Relaxed structures from a DFT study of an O vacancy near the interface of amorphous Al2O3 on amorphous InGaZn4O7

They can include metastable forms and reference structures, such as a clean host or a free molecule. Learned potentials proposed many of the starting structures, and made any amorphous part.

A reaction's end (Al52Ga11H2In11O154Zn44, charge +2), relaxed in HSE06:
274
Lattice="11 0 0 0 11 0 0 0 25.5228" pbc="T T T"
Zn 3.517 4.352 0.049
Zn 0.55 1.354 0.167
O 5.458 3.818 0.16
O 8.574 7.755 0.184
Al 10.661 4.58 0.343
Zn 2.217 6.953 0.366
Zn 5.091 8.63 0.393
Ga 6.633 0.485 0.5
Zn 10.514 7.88 0.509
O 7.02 9.723 0.555
In 7.578 5.828 0.684
O 3.195 8.825 0.773
Zn 8.609 2.294 1.395
O 2.982 5.593 1.42
O 6.011 7.2 1.428
O 3.915 1.861 1.654
O 10.432 1.561 1.805
O 6.856 1.36 2.094
O 7.763 3.973 2.052
O 10.851 4.467 2.128
O 0.874 7.579 2.113
In 7.749 8.447 2.106
In 5.708 3.186 2.243
Zn 4.453 6.511 2.364
Zn 1.358 5.678 2.582
O 8.651 6.579 2.556
Zn 2.377 8.881 2.612
Zn 10.708 10.885 2.725
O 9.552 9.346 2.914
Ga 3.061 0.962 3.026
O 1.683 10.678 3.007
Zn 0.336 2.774 3.159
O 4.882 4.87 3.29
In 8.953 4.81 3.623
Zn 10.503 7.701 3.562
O 3.803 7.902 3.617
O 6.967 9.591 3.616
O 4.399 0.006 3.825
Zn 6.31 0.632 3.836
O 2.18 2.429 3.813
O 5.509 2.532 4.348
O 1.97 5.45 4.448
Zn 5.295 8.945 4.414
In 3.463 3.852 4.612
Ga 8.662 10.02 4.555
O 10.296 0.165 4.731
O 10.219 3.382 4.7
Zn 5.773 5.728 4.804
O 0.953 8.394 4.873
O 9.979 6.298 5.013
Zn 2.625 7.295 5.079
Zn 1.07 10.352 5.059
O 7.685 0.425 5.324
O 7.591 5.015 5.263
O 6.373 7.376 5.525
Zn 4.274 0.476 5.709
In 0.398 4.835 5.74
O 8.967 8.633 5.723
Zn 9.433 1.563 5.855
Ga 8.154 6.88 5.855
In 6.45 3.239 6.138
O 4.656 4.651 6.066
O 2.41 0.202 6.189
O 5.094 9.74 6.183
In 10.766 7.966 6.595
O 1.808 3.588 6.698
Zn 1.528 1.676 6.947
O 3.271 7.703 6.851
Zn 6.653 10.789 6.877
O 5.393 1.459 7.015
O 8.193 2.444 7.093
Zn 5.322 8.108 7.181
O 0.582 6.173 7.421
Zn 2.788 9.574 7.414
O 10.727 1.463 7.547
O 0.797 9.379 7.616
O 8.745 6.952 7.688
Zn 4.699 5.118 7.955
O 6.277 4.046 8.172
Zn 2.333 6.806 8.258
Zn 9.726 2.863 8.435
Ga 1.979 3.821 8.547
O 5.64 6.766 8.51
O 6.798 9.689 8.454
Zn 4.239 1.171 8.556
Zn 0.091 10.85 8.602
Zn 6.971 2.311 8.685
Zn 7.342 5.673 8.673
O 2.597 2.128 8.948
O 3.854 10.287 8.909
Zn 10.349 5.759 8.982
O 8.848 4.523 9.146
O 3.144 5.105 9.117
In 8.322 8.499 9.118
O 0.425 4.009 9.47
O 9.507 10.138 9.634
O 5.712 1.417 9.896
O 2.426 7.66 9.934
O 8.597 2.083 10.024
Zn 5.685 10.214 10.071
O 10.489 7.128 10.342
O 1.171 10.972 10.26
O 7.597 7.07 10.425
Zn 5.593 7.276 10.38
Ga 8.521 0.379 10.671
In 2.869 9.599 10.656
Ga 8.447 3.801 10.826
In 2.184 1.672 10.992
Ga 1.13 7.238 11.13
Zn 3.469 5.135 11.166
O 4.773 8.807 11.246
Zn 10.753 9.935 11.27
O 7.153 10.446 11.341
Ga 5.489 2.456 11.364
O 6.721 3.842 11.404
Zn 0.427 4.332 11.456
O 3.803 3.215 11.612
O 3.554 0.317 11.776
O 9.588 4.86 11.772
Zn 9.033 6.949 11.799
O 4.986 6.096 11.889
O 1.239 8.869 12.007
O 9.646 0.347 12.146
O 1.701 5.716 12.088
O 0.706 2.54 12.175
O 9.418 8.704 12.649
Zn 6.511 5.31 12.743
Zn 4.691 7.739 12.942
Zn 7.923 9.844 13.004
O 5.713 1.632 13.122
Ga 10.176 1.808 13.057
O 8.617 2.8 13.297
Al 4.186 0.564 13.381
O 8.087 6.149 13.635
Zn 0.09 8.767 13.6
Zn 4.221 3.359 13.748
Zn 9.382 4.701 13.736
O 2.976 7.446 13.923
Al 1.828 5.996 14.061
O 3.216 1.717 14.181
Ga 7.058 2.479 14.196
Zn 1.53 2.651 14.228
O 0.262 6.964 14.167
O 6.28 8.127 14.163
O 6.122 4.128 14.326
O 2.834 4.534 14.33
O 4.24 9.982 14.258
O 0.06 4.182 14.375
O 0.01 1.354 14.571
H 1.275 9.607 14.639
O 7.112 10.534 14.62
Al 2.881 8.928 14.807
Al 7.65 7.274 14.939
Al 5.748 9.536 15.169
O 9.152 7.989 15.797
O 7.621 1.905 15.906
Al 10.845 6.87 15.861
Al 5.862 4.787 16.047
H 0.776 9.094 16.031
Al 0.195 4.262 16.133
O 1.367 5.8 16.052
Al 7.571 0.181 16.177
Al 10.478 1.243 16.209
O 4.656 3.276 16.212
Al 3.103 4.348 16.161
O 4.324 5.762 16.165
O 9.368 10.823 16.159
O 1.716 3.184 16.271
O 6.959 6.378 16.297
O 3.09 8.804 16.487
O 5.498 0.234 16.572
O 9.898 5.564 16.55
O 0.412 8.574 16.796
O 6.238 8.874 16.753
O 10.215 2.93 16.942
Al 9.648 9.279 16.91
O 7.301 4.16 16.989
Al 4.863 1.808 17.144
O 0.718 0.642 17.208
Al 8.393 5.444 17.475
Al 1.687 1.997 17.58
Al 7.779 2.596 17.599
Al 3.615 6.262 17.708
Al 2.056 8.778 17.849
Al 6.414 7.465 17.887
O 7.579 10.887 17.941
O 3.324 1.473 17.952
O 3.075 4.625 18.017
Al 5.945 10.199 18.082
O 6.136 2.333 18.326
O 5.113 6.457 18.571
O 2.459 7.253 18.568
O 9.516 9.404 18.648
O 7.771 6.613 18.663
O 8.954 1.84 18.759
O 2.208 10.11 18.909
O 1.143 2.951 18.958
Al 10.279 3.083 18.988
O 9.102 4.477 18.95
O 5.887 8.767 19.134
Al 8.917 0.107 19.244
O 5.051 0.119 19.417
Al 3.316 0.401 19.369
Al 2.512 4.144 19.621
Al 5.7 3.072 19.837
O 1.127 5.33 20.036
Al 9.992 8.425 20.03
O 6.484 4.626 20.131
Al 8.246 5.545 20.144
O 0.727 8.424 20.087
O 3.914 3.017 20.18
Al 5.255 5.877 20.231
O 10.616 0.263 20.292
Al 1.989 6.99 20.327
O 9.476 6.857 20.465
Al 1.12 10.172 20.46
O 3.584 5.532 20.642
Al 5.006 8.603 20.647
O 7.764 10.892 20.584
O 2.382 0.444 20.864
O 10.475 3.065 20.86
Al 6.106 0.322 20.962
O 3.28 8.296 20.982
O 5.889 2.045 21.243
O 5.855 7.15 21.272
Al 0.495 4.416 21.392
O 9.405 9.109 21.551
Al 10.705 1.483 21.654
O 5.276 9.951 21.703
Al 4.244 2.58 21.934
O 2.113 3.791 21.987
O 8.341 5.531 22.006
O 1.805 6.628 22.125
Al 9.016 7.288 22.167
Al 8.444 10.489 22.216
O 0.893 10.05 22.387
O 9.216 1.157 22.526
Al 3.241 5.322 22.518
Al 2.289 0.309 22.651
O 3.924 1.105 22.833
O 4.674 4.068 22.834
Al 2.95 8.039 22.765
O 1.014 1.64 22.919
O 6.833 0.287 22.989
O 10.736 4.805 22.951
O 7.638 7.872 23.063
O 4.184 6.8 23.175
Al 5.963 7.196 23.151
O 10.424 7.488 23.253
O 7.516 3.374 23.409
Al 8.902 4.591 23.355
Al 5.042 10.509 23.424
Al 7.868 1.655 23.544
Al 10.637 9.27 23.454
O 3.23 9.8 23.485
Al 1.581 3.284 23.743
Al 0.786 6.345 23.657
O 8.991 9.924 23.86
Al 6.005 4.194 24.03
O 2.227 5.076 24.067
O 5.74 8.839 24.105
O 1.902 7.845 24.22
O 6.508 5.846 24.257
Al 7.722 8.875 24.556
O 2.964 2.732 24.715
Al 2.112 9.544 25.017
O 5.031 0.378 25.092
O 0.358 3.172 25.087
O 9.052 4.739 25.128
O 0.295 9.504 25.144
O 8 1.456 25.261
O 2.153 0.318 25.405
O 0.321 6.143 25.425
Al 3.601 1.348 25.509

A reaction's end (Al52Ga11H2In11O154Zn44, charge +2), relaxed in HSE06:
274
Lattice="11 0 0 0 11 0 0 0 25.5228" pbc="T T T"
Zn 3.52 4.344 0.039
Zn 0.561 1.356 0.148
O 5.461 3.808 0.161
O 8.589 7.758 0.192
Al 10.673 4.579 0.328
Zn 2.239 6.941 0.345
Zn 5.102 8.634 0.392
Ga 6.647 0.486 0.494
Zn 10.531 7.876 0.501
O 7.039 9.726 0.553
In 7.595 5.835 0.686
O 3.204 8.822 0.769
Zn 8.617 2.301 1.384
O 2.988 5.586 1.413
O 6.019 7.205 1.433
O 3.916 1.857 1.642
O 10.439 1.56 1.79
O 7.767 3.978 2.045
O 6.865 1.36 2.091
O 10.856 4.462 2.115
O 0.873 7.574 2.116
In 7.754 8.45 2.106
In 5.716 3.182 2.23
Zn 4.456 6.512 2.355
Zn 1.359 5.673 2.566
O 8.658 6.582 2.568
Zn 2.372 8.877 2.594
Zn 10.695 10.886 2.71
O 9.55 9.345 2.924
Ga 3.059 0.957 3.008
O 1.676 10.675 2.994
Zn 0.332 2.771 3.15
O 4.878 4.863 3.271
In 8.95 4.801 3.621
Zn 10.493 7.689 3.55
O 3.794 7.9 3.608
O 6.966 9.602 3.609
O 4.388 0.005 3.825
Zn 6.303 0.639 3.833
O 2.176 2.421 3.798
O 5.516 2.532 4.333
O 1.964 5.441 4.439
Zn 5.291 8.95 4.383
In 3.463 3.84 4.583
Ga 8.656 10.021 4.559
O 10.287 0.172 4.727
O 10.214 3.38 4.691
Zn 5.78 5.7 4.782
O 0.936 8.403 4.874
O 9.969 6.303 5.015
Zn 1.066 10.363 5.022
Zn 2.603 7.294 5.057
O 7.68 0.433 5.322
O 7.59 4.994 5.265
O 6.369 7.359 5.48
Zn 4.24 0.441 5.716
In 0.393 4.825 5.729
O 8.944 8.642 5.746
Ga 8.148 6.871 5.84
Zn 9.42 1.538 5.883
O 4.644 4.634 6.045
In 6.44 3.216 6.138
O 2.376 0.179 6.201
O 5.111 9.727 6.167
In 10.758 7.97 6.586
O 1.766 3.558 6.706
O 3.222 7.713 6.837
Zn 6.642 10.798 6.868
O 5.356 1.453 6.999
Zn 1.489 1.64 6.992
O 8.177 2.425 7.117
Zn 5.256 8.064 7.098
O 0.57 6.164 7.407
Zn 2.724 9.57 7.443
O 10.694 1.408 7.599
O 8.728 6.924 7.677
O 0.753 9.342 7.694
Zn 4.672 5.089 7.926
O 6.259 4.034 8.17
Zn 2.303 6.812 8.257
O 5.595 6.755 8.436
Zn 4.206 1.184 8.546
Zn 9.706 2.823 8.472
Ga 1.951 3.814 8.545
O 6.828 9.773 8.477
Zn 6.962 2.301 8.707
Zn 7.322 5.654 8.659
Zn 0.054 10.809 8.706
Zn 10.322 5.73 8.931
O 3.805 10.303 8.909
O 2.549 2.115 8.952
O 3.12 5.106 9.097
In 8.316 8.513 9.061
O 8.824 4.491 9.18
O 0.404 4.008 9.478
O 9.499 10.082 9.743
O 5.664 1.449 9.891
O 2.402 7.677 9.932
Zn 5.66 10.26 10.04
O 8.585 2.043 10.072
O 7.531 7.053 10.314
O 10.473 7.077 10.314
Zn 5.529 7.278 10.282
O 1.129 10.964 10.358
Ga 8.514 0.335 10.749
In 2.829 9.612 10.674
Ga 8.427 3.757 10.858
In 2.157 1.687 11.014
Zn 3.497 5.126 11.117
Ga 1.087 7.302 11.119
O 4.772 8.822 11.173
Ga 5.438 2.472 11.373
O 6.7 3.832 11.426
Zn 0.381 4.353 11.441
O 7.06 10.516 11.386
Zn 10.736 9.886 11.485
O 3.751 3.226 11.59
Zn 8.942 6.84 11.63
O 3.555 0.327 11.76
O 9.539 4.862 11.814
O 5.003 6.106 11.843
O 1.676 5.753 12.059
O 1.216 8.832 12.132
O 9.63 0.317 12.221
O 0.665 2.574 12.186
O 9.207 8.614 12.503
Zn 6.493 5.298 12.755
Zn 4.825 7.806 12.851
Zn 7.632 9.679 12.997
O 5.679 1.67 13.142
Ga 10.166 1.791 13.085
O 8.617 2.805 13.321
Al 4.166 0.6 13.362
O 8.062 6.18 13.68
Zn 9.344 4.697 13.802
Al 1.997 6.073 13.848
O 3.148 7.457 13.817
H 1.486 9.722 13.794
Zn 4.241 3.352 13.916
Zn 10.193 8.105 13.95
O 3.159 1.736 14.131
O 6.297 8.281 14.12
Ga 7.056 2.462 14.212
Zn 1.51 2.735 14.207
O 4.251 10.029 14.238
O 2.823 4.595 14.349
O 6.144 4.141 14.351
O 0.056 4.266 14.435
H 1.545 10.153 14.446
O 0.631 7.091 14.525
O 0.043 1.383 14.588
O 7.117 10.619 14.642
Al 2.975 8.885 14.741
Al 7.552 7.328 14.964
Al 5.718 9.709 15.259
O 9.004 8.211 15.619
O 7.631 1.903 15.917
Al 5.867 4.798 16.079
Al 7.752 0.178 16.153
Al 10.561 1.248 16.238
O 4.638 3.26 16.165
Al 0.218 4.223 16.192
Al 3.044 4.379 16.233
O 4.318 5.751 16.232
Al 0.315 6.785 16.244
O 9.487 10.818 16.193
O 1.743 3.107 16.263
O 6.914 6.401 16.3
O 1.526 5.567 16.449
O 2.926 8.857 16.397
O 5.379 0.194 16.567
O 9.981 5.663 16.572
O 6.184 8.865 16.752
Al 9.78 9.226 16.906
O 10.226 2.926 16.965
O 7.351 4.182 16.984
Al 4.839 1.801 17.135
O 0.323 8.356 17.052
O 0.761 0.643 17.268
Al 8.472 5.45 17.485
Al 1.721 2.002 17.634
Al 7.764 2.593 17.602
Al 3.627 6.201 17.807
Al 1.94 8.787 17.801
Al 6.421 7.471 17.9
O 7.562 10.936 17.897
O 3.343 1.479 18.003
O 3.212 4.527 18.127
Al 5.952 10.206 18.069
O 6.113 2.354 18.301
O 5.135 6.478 18.623
O 7.798 6.616 18.643
O 2.494 7.286 18.563
O 9.47 9.431 18.643
O 8.941 1.857 18.771
O 2.215 10.082 18.907
O 1.146 2.966 18.987
Al 10.285 3.08 19.011
O 9.143 4.496 18.957
O 5.95 8.784 19.148
Al 8.916 0.113 19.225
O 5.073 0.113 19.42
Al 3.332 0.355 19.373
Al 2.542 4.122 19.714
Al 5.7 3.064 19.835
O 1.148 5.359 20.028
Al 9.986 8.438 20.005
O 6.507 4.612 20.127
Al 8.261 5.553 20.141
O 0.721 8.434 20.116
O 3.936 2.983 20.249
O 10.631 0.28 20.289
Al 5.284 5.863 20.263
Al 1.983 7.027 20.317
O 9.487 6.865 20.46
Al 1.126 10.175 20.456
Al 5.035 8.592 20.64
O 7.781 10.898 20.575
O 3.62 5.511 20.673
O 2.406 0.42 20.869
O 10.467 3.085 20.875
Al 6.125 0.307 20.954
O 3.308 8.289 20.981
O 5.948 2.035 21.241
O 5.883 7.146 21.287
Al 0.477 4.459 21.378
O 9.405 9.111 21.541
Al 10.718 1.495 21.651
O 5.3 9.939 21.703
Al 4.327 2.55 21.963
O 2.087 3.825 21.959
O 8.344 5.541 22
O 1.82 6.641 22.122
Al 9.029 7.303 22.16
Al 8.463 10.495 22.209
O 0.9 10.06 22.398
O 9.233 1.161 22.527
Al 3.25 5.322 22.517
Al 2.307 0.303 22.65
O 3.956 1.085 22.843
Al 2.97 8.034 22.76
O 1.04 1.646 22.904
O 4.689 4.054 22.854
O 10.732 4.835 22.948
O 6.852 0.281 22.993
O 7.657 7.867 23.077
O 4.2 6.795 23.186
Al 5.98 7.196 23.16
O 10.434 7.5 23.254
O 7.527 3.379 23.41
Al 8.905 4.604 23.351
Al 5.061 10.499 23.422
Al 7.881 1.658 23.538
Al 10.651 9.277 23.458
O 3.247 9.792 23.482
Al 0.793 6.353 23.647
Al 1.592 3.285 23.717
O 9.008 9.929 23.858
Al 6.021 4.194 24.041
O 2.237 5.073 24.06
O 5.756 8.837 24.109
O 1.914 7.846 24.216
O 6.523 5.845 24.27
Al 7.742 8.879 24.557
O 2.972 2.727 24.697
Al 2.124 9.541 25.009
O 5.043 0.368 25.096
O 0.366 3.172 25.065
O 9.061 4.743 25.126
O 0.308 9.504 25.151
O 8.009 1.461 25.256
O 2.163 0.317 25.39
O 0.337 6.142 25.42
Al 3.613 1.345 25.494
